Relaxed structures: RuAl(110) on KCl(110) (rock salt structure)

The metal film is strained to fit the substrate, and the learned potential PET-MAD placed it. DFT then relaxed the substrate's upper half and the film's two nearest planes, with the rest of the film rigid.

The substrate's slab alone (16 Cl and 16 K atoms), relaxed in r2SCAN+rVV10:
32
Lattice="8.8178 0 0 0 12.4703 0 0 0 26.9453" pbc="T T F"
K 2.203 3.114 5.544
K 6.612 3.114 5.544
Cl 2.207 6.231 5.5
Cl 6.616 6.231 5.5
K 2.203 9.35 5.544
K 6.612 9.35 5.544
Cl 2.207 12.466 5.5
Cl 6.616 12.466 5.5
K 0 0 7.645
K 4.409 0 7.645
Cl 0 3.118 7.645
Cl 4.409 3.118 7.645
K 0 6.235 7.645
K 4.409 6.235 7.645
Cl 0 9.353 7.645
Cl 4.409 9.353 7.645
Cl 2.205 0.005 9.915
Cl 6.612 0.005 9.899
K 2.207 3.12 9.919
K 6.599 3.126 9.922
Cl 2.207 6.242 9.899
Cl 6.614 6.24 9.912
K 2.206 9.361 9.932
K 6.618 9.356 9.923
K 8.809 0.047 11.997
Cl 4.411 3.088 12.043
Cl 8.807 3.164 12.042
K 4.402 6.21 11.995
K 0.01 6.28 11.994
Cl 4.414 9.324 12.047
K 4.416 12.439 11.999
Cl 0.001 9.405 12.054

The substrate's slab alone (16 Cl and 16 K atoms), relaxed in r2SCAN+rVV10:
32
Lattice="8.8178 0 0 0 12.4703 0 0 0 26.9453" pbc="T T F"
K 2.203 3.114 5.544
K 6.612 3.114 5.544
Cl 2.207 6.231 5.5
Cl 6.616 6.231 5.5
K 2.203 9.35 5.544
K 6.612 9.35 5.544
Cl 2.207 12.466 5.5
Cl 6.616 12.466 5.5
K 0 0 7.645
K 4.409 0 7.645
Cl 0 3.118 7.645
Cl 4.409 3.118 7.645
K 0 6.235 7.645
K 4.409 6.235 7.645
Cl 0 9.353 7.645
Cl 4.409 9.353 7.645
Cl 2.205 0 9.85
Cl 6.613 0 9.85
K 2.205 3.118 9.85
K 6.613 3.118 9.85
Cl 2.205 6.235 9.85
Cl 6.613 6.235 9.85
K 2.205 9.353 9.85
K 6.613 9.353 9.85
K 0.001 0 11.95
K 4.41 0 11.95
K 0.001 6.235 11.95
K 4.41 6.235 11.95
Cl 4.407 3.113 11.988
Cl 8.816 3.113 11.988
Cl 4.407 9.348 11.988
Cl 8.816 9.348 11.988

The strained film alone (36 Al and 36 Ru atoms), relaxed in r2SCAN+rVV10:
72
Lattice="8.8178 0 0 0 12.4703 0 0 0 26.9453" pbc="T T F"
Al 1.92 0.091 14.173
Ru 8.289 0.784 14.154
Al 5.839 1.477 14.173
Ru 3.39 2.169 14.154
Al 0.94 2.862 14.173
Ru 7.309 3.555 14.154
Al 4.86 4.248 14.173
Ru 2.41 4.941 14.154
Al 8.779 5.633 14.173
Ru 6.329 6.326 14.154
Al 3.88 7.019 14.173
Ru 1.43 7.712 14.154
Al 7.799 8.405 14.173
Ru 5.349 9.097 14.154
Al 2.9 9.79 14.173
Ru 0.451 10.483 14.154
Al 6.819 11.176 14.173
Ru 4.37 11.869 14.154
Ru 6.329 0.091 16.28
Al 3.88 0.784 16.275
Ru 1.43 1.476 16.28
Al 7.799 2.169 16.275
Ru 5.349 2.862 16.28
Al 2.9 3.555 16.275
Ru 0.45 4.248 16.28
Al 6.819 4.94 16.275
Ru 4.37 5.633 16.28
Al 1.92 6.326 16.275
Ru 8.289 7.019 16.28
Al 5.839 7.712 16.275
Ru 3.39 8.404 16.28
Al 0.94 9.097 16.275
Ru 7.309 9.79 16.28
Al 4.859 10.483 16.275
Ru 2.41 11.176 16.28
Al 8.778 11.868 16.275
Al 1.92 0.091 18.379
Ru 8.289 0.783 18.379
Al 5.839 1.476 18.379
Ru 3.39 2.169 18.379
Al 0.94 2.862 18.379
Ru 7.309 3.555 18.379
Al 4.859 4.248 18.379
Ru 2.41 4.94 18.379
Al 8.778 5.633 18.379
Ru 6.329 6.326 18.379
Al 3.88 7.019 18.379
Ru 1.43 7.711 18.379
Al 7.799 8.404 18.379
Ru 5.349 9.097 18.379
Al 2.9 9.79 18.379
Ru 0.45 10.483 18.379
Al 6.819 11.175 18.379
Ru 4.369 11.868 18.379
Ru 6.329 0.091 20.485
Al 3.88 0.784 20.484
Ru 1.43 1.476 20.485
Al 7.799 2.169 20.484
Ru 5.349 2.862 20.485
Al 2.9 3.555 20.484
Ru 0.45 4.247 20.485
Al 6.819 4.94 20.484
Ru 4.369 5.633 20.485
Al 1.92 6.326 20.484
Ru 8.289 7.019 20.485
Al 5.839 7.711 20.484
Ru 3.39 8.404 20.485
Al 0.94 9.097 20.484
Ru 7.309 9.79 20.485
Al 4.859 10.483 20.484
Ru 2.41 11.175 20.485
Al 8.778 11.868 20.484
